Relaxed structures: P21/c Mg3P2O8(011) on Pnma BaCu2Se2(001)

2 cells of Mg3P2O8(011) on 3 of BaCu2Se2(001), with [100] along [1-10]; the film is strained by +4.8% and +1.2% in the plane and −2.1% along its normal. The learned potential PET-MAD placed the film on the substrate, for up to three pairs of terminations. DFT then relaxed up to 6 Å on each side of the interface, with the rest of the substrate held and the rest of the film rigid, and the same atoms of each slab alone.

The interface (Ba30Cu60Mg48O128P32Se60), relaxed in r2SCAN+rVV10:
358
Lattice="4.1754 9.5107 0 -12.5261 0 0 0 0 64" pbc="T T F"
Se -9.375 3.125 7.094
Se -5.199 3.125 7.094
Se -1.024 3.125 7.094
Cu -7.283 4.253 7.28
Cu -3.107 4.253 7.28
Cu 1.068 4.253 7.28
Cu -9.392 1.033 7.919
Cu -5.217 1.033 7.919
Cu -1.042 1.033 7.919
Se -7.313 6.386 8.279
Se -3.137 6.386 8.279
Se 1.038 6.386 8.279
Cu -7.304 8.759 8.71
Cu -3.129 8.759 8.71
Cu 1.047 8.759 8.71
Cu -9.4 5.445 8.967
Cu -5.225 5.445 8.967
Cu -1.05 5.445 8.967
Se -5.218 9.28 9.8
Se -1.042 9.28 9.8
Se 3.133 9.28 9.8
Ba -7.304 2.587 9.904
Ba -3.129 2.587 9.904
Ba 1.046 2.587 9.904
Se -9.394 4.588 11.464
Se -5.219 4.588 11.464
Se -1.043 4.588 11.464
Ba -7.307 7.135 11.453
Ba -3.132 7.135 11.453
Ba 1.043 7.135 11.453
Cu -9.395 0.523 12.122
Cu -5.219 0.523 12.122
Cu -1.044 0.523 12.122
Se -11.482 1.514 12.899
Se -7.307 1.514 12.899
Se -3.131 1.514 12.899
Cu -7.307 4.016 12.853
Cu -3.131 4.016 12.853
Cu 1.044 4.016 12.853
Se -5.219 7.997 13.739
Se -1.044 7.997 13.739
Se 3.131 7.997 13.739
Cu -9.395 5.495 13.785
Cu -5.219 5.495 13.785
Cu -1.044 5.495 13.785
Cu -7.307 8.987 14.516
Cu -3.131 8.987 14.516
Cu 1.044 8.987 14.516
Se -7.307 4.961 15.141
Se -3.131 4.961 15.141
Se 1.044 4.961 15.141
Ba -9.395 2.296 15.225
Ba -5.219 2.296 15.225
Ba -1.044 2.296 15.225
Ba -9.395 7.051 16.788
Ba -5.219 7.051 16.788
Ba -1.044 7.051 16.788
Se -11.482 0.206 16.873
Se -7.307 0.206 16.873
Se -3.131 0.206 16.873
Cu -7.307 4.232 17.498
Cu -3.131 4.232 17.498
Cu 1.044 4.232 17.498
Cu -9.395 0.739 18.229
Cu -5.219 0.739 18.229
Cu -1.044 0.739 18.229
Se -9.395 3.241 18.274
Se -5.219 3.241 18.274
Se -1.044 3.241 18.274
Se -7.307 6.269 19.115
Se -3.132 6.269 19.115
Se 1.044 6.269 19.115
Cu -7.307 8.771 19.161
Cu -3.131 8.771 19.161
Cu 1.044 8.771 19.161
Cu -9.395 5.279 19.892
Cu -5.219 5.279 19.892
Cu -1.044 5.279 19.892
Se -5.219 9.305 20.517
Se -1.044 9.305 20.517
Se 3.131 9.305 20.517
Ba -7.307 2.459 20.601
Ba -3.131 2.459 20.601
Ba 1.044 2.459 20.601
Se -9.395 4.549 22.249
Se -5.219 4.549 22.249
Se -1.044 4.549 22.249
Ba -7.307 7.215 22.164
Ba -3.132 7.215 22.164
Ba 1.044 7.215 22.164
Cu -9.395 0.523 22.873
Cu -5.219 0.523 22.873
Cu -1.044 0.523 22.873
Cu -7.307 4.016 23.605
Cu -3.131 4.016 23.605
Cu 1.044 4.016 23.605
Se -11.482 1.514 23.65
Se -7.307 1.514 23.65
Se -3.131 1.514 23.65
Cu -9.395 5.495 24.537
Cu -5.219 5.495 24.537
Cu -1.044 5.495 24.537
Se -5.219 7.997 24.491
Se -1.044 7.997 24.491
Se 3.131 7.997 24.491
Cu -7.307 8.987 25.268
Cu -3.131 8.987 25.268
Cu 1.044 8.987 25.268
Se -7.307 4.961 25.892
Se -3.131 4.961 25.892
Se 1.044 4.961 25.892
Ba -9.395 2.296 25.977
Ba -5.219 2.296 25.977
Ba -1.044 2.296 25.977
Ba -9.396 7.101 27.494
Ba -5.203 7.074 27.51
Ba -1.068 7.076 27.515
Se -11.485 0.235 27.612
Se -7.295 0.22 27.634
Se -3.134 0.263 27.615
Cu -7.311 4.183 28.233
Cu -3.128 4.2 28.248
Cu 1.066 4.222 28.268
Cu -9.382 0.688 29.031
Cu -1.023 0.739 29.049
Se -9.39 3.186 29.019
Se -1.032 3.243 29.034
Cu -5.235 0.719 29.05
Se -5.214 3.232 29.082
Se -7.3 6.276 29.726
Se 1.027 6.377 29.748
Se -3.147 6.29 29.849
Cu -7.261 8.828 29.87
Cu -3.147 8.808 29.939
Cu 1.032 8.899 29.878
Cu -9.454 5.279 30.463
Cu -5.236 5.239 30.643
Cu -1.008 5.261 30.609
Se -5.203 9.334 31.335
Ba -7.332 2.513 31.442
Se -1.06 9.418 31.381
Se 3.136 9.426 31.365
Ba 1.048 2.533 31.511
Ba -3.082 2.631 31.469
Ba -7.338 7.083 32.63
Se -9.382 4.548 32.737
Ba 1.017 7.28 32.67
Ba -3.106 7.042 32.816
Se -0.983 4.718 32.941
Se -5.196 4.613 33.108
O -11.346 1.963 34.199
O 3.08 7.146 34.399
Mg 2.061 5.317 34.933
Mg -0.173 0.85 35.128
O -9.062 1.532 35.218
O -7.134 6.484 35.261
P -10.429 2.16 35.431
P -8.489 7.106 35.611
Mg -5.807 5.121 35.683
O 0.447 6.088 35.743
O -1.89 1.262 35.836
O -10.247 3.631 35.86
O -8.221 8.579 35.97
Mg -8.002 0.625 36.466
O -11.261 1.454 36.55
O -9.235 6.251 36.641
O -7.178 3.86 36.738
O -4.182 6.223 36.693
O -4.754 3.571 36.819
O -6.247 1.467 36.877
O -2.738 8.367 36.859
O -5.15 8.618 36.878
P 0.154 6.053 37.234
P -6.08 2.955 37.311
P -4.048 7.631 37.306
P -2.035 1.31 37.351
Mg -9.338 4.466 37.508
Mg -3.053 4.512 37.459
Mg -0.966 9.25 37.52
O -1.236 5.435 37.588
Mg -7.266 9.28 37.58
O -3.396 0.701 37.795
O -1.864 2.776 37.827
O 0.248 7.513 37.784
O 1.125 5.098 38.008
O -1.006 0.385 38.081
O -9.28 2.659 38.484
O -7.259 7.481 38.511
Mg -0.296 3.776 38.642
Mg 1.787 8.502 38.671
O -6.154 2.953 38.861
O -4.065 7.537 38.858
O -10.352 0.447 39.222
O -8.284 5.211 39.203
O -3.448 4.467 39.437
P -10.159 1.939 39.545
P -8.093 6.699 39.548
O -1.386 9.216 39.452
O 0.976 2.593 39.688
O 3.032 7.328 39.721
Mg -7.862 3.394 39.901
Mg -5.776 8.096 39.889
Mg -4.832 3.163 40.311
Mg -2.744 7.919 40.311
O -1.162 4.018 40.522
O 0.926 8.773 40.522
P -2.57 4.625 40.706
P -0.482 9.381 40.706
O -9.307 2.138 40.819
O -7.219 6.893 40.819
O -4.468 1.349 41.079
O -2.38 6.104 41.079
O -6.502 3.715 41.297
O -4.414 8.47 41.297
Mg 0.013 2.772 41.504
Mg 2.101 7.527 41.504
O -3.39 3.842 41.752
O -1.303 8.597 41.752
O -1.446 1.508 42.24
O 0.641 6.263 42.24
O -11.566 1.107 42.372
O 1.475 3.829 42.366
O -9.478 5.862 42.372
O 3.563 8.585 42.366
P -0.4 0.522 42.821
Mg -9.759 2.129 42.827
Mg -3.498 2.133 42.828
P -6.589 3.739 42.833
P 1.688 5.277 42.821
Mg -7.671 6.884 42.827
Mg -1.411 6.888 42.828
P -4.502 8.495 42.833
O -8.465 0.431 43.292
O -7.949 3.153 43.282
O -6.377 5.186 43.292
O -5.862 7.909 43.282
O -5.542 2.751 43.412
O -3.455 7.507 43.412
O -3.6 0.424 43.905
O -1.513 5.179 43.905
Mg -7.005 1.488 44.152
Mg -4.917 6.244 44.152
O -0.486 0.548 44.357
O 1.602 5.303 44.357
O -2.523 2.914 44.574
O -0.436 7.669 44.574
O -10.207 2.123 44.836
O -8.12 6.878 44.836
P -2.332 4.392 44.949
P -0.245 9.148 44.949
O -5.827 0.245 45.134
O -3.739 5.001 45.134
Mg -2.159 1.099 45.342
Mg -0.071 5.855 45.342
Mg -11.609 0.861 45.717
Mg -9.522 5.616 45.717
O -7.939 1.715 45.928
O -5.852 6.471 45.928
P -9.348 2.323 46.113
P -7.26 7.078 46.113
O -1.471 4.59 46.225
O 0.617 9.346 46.225
O -9.158 3.802 46.486
O -7.07 8.557 46.486
O -0.753 1.412 46.703
O 1.334 6.167 46.703
Mg -6.764 0.469 46.91
Mg -4.677 5.225 46.91
O -10.168 1.539 47.158
O -8.081 6.295 47.158
O -6.137 3.961 47.647
O -4.049 8.716 47.647
O -5.303 1.527 47.772
O -3.73 3.56 47.778
O -3.215 6.282 47.772
O -1.642 8.315 47.778
P -0.841 1.437 48.239
P -5.09 2.975 48.227
Mg -8.189 4.585 48.234
Mg -1.923 4.582 48.234
P 1.247 6.192 48.239
P -3.002 7.73 48.227
Mg -6.101 9.341 48.234
Mg 0.165 9.337 48.234
O -2.201 0.851 48.688
O -0.629 2.884 48.699
O -0.113 5.606 48.688
O 1.459 7.639 48.699
O -12.32 0.449 48.818
O -10.232 5.204 48.818
O -8.291 2.877 49.312
O -6.203 7.632 49.312
Mg 0.831 3.941 49.558
Mg 2.918 8.697 49.558
O -5.176 3.001 49.763
O -3.089 7.756 49.763
O -9.301 0.612 49.98
O -7.214 5.367 49.98
O -2.372 4.575 50.242
O -0.284 9.331 50.242
P -9.11 2.09 50.355
P -7.022 6.845 50.355
O -10.517 2.698 50.541
O -8.429 7.453 50.541
Mg -6.849 3.552 50.748
Mg -4.761 8.307 50.748
Mg -3.795 3.329 51.154
Mg -1.707 8.085 51.154
O -0.11 4.141 51.352
O 1.978 8.896 51.352
P -3.597 0.018 51.521
P -1.51 4.774 51.521
O -8.216 2.255 51.613
O -6.128 7.01 51.613
O -3.412 1.503 51.876
O -1.324 6.258 51.876
O -5.511 3.875 52.16
O -3.424 8.63 52.16
Mg 1.13 2.974 52.408
Mg 3.218 7.729 52.408
O -2.356 4.008 52.569
O -0.268 8.764 52.569
O -0.279 1.644 53.082
O 1.809 6.399 53.082
O -9.838 3.987 53.25
O -7.75 8.743 53.25
O -10.417 1.304 53.36
O -8.329 6.059 53.36
Mg -8.647 2.252 53.547
Mg -6.559 7.007 53.547
Mg -2.359 2.251 53.623
Mg -0.271 7.006 53.623
P -5.569 3.816 53.704
P -3.481 8.571 53.704
P -11.787 0.69 53.788
P -9.699 5.445 53.788
O -7.513 0.509 54.224
O -4.463 2.867 54.199
O -6.875 3.117 54.167
O -5.426 5.265 54.224
O -2.375 7.622 54.199
O -4.788 7.872 54.167
O -2.535 0.487 54.568
O -0.447 5.243 54.568
Mg -5.788 1.396 54.762
Mg -3.7 6.152 54.762
O -11.964 0.679 55.295
O -9.877 5.435 55.295
O -1.436 2.994 55.354
O 0.652 7.749 55.354
P -1.241 4.501 55.711
P 0.847 9.256 55.711
O -4.714 0.359 55.876
O -2.626 5.114 55.876
Mg -1.152 1.153 56.015
Mg 0.936 5.909 56.015
O -0.318 4.69 56.918
O 1.77 9.445 56.918
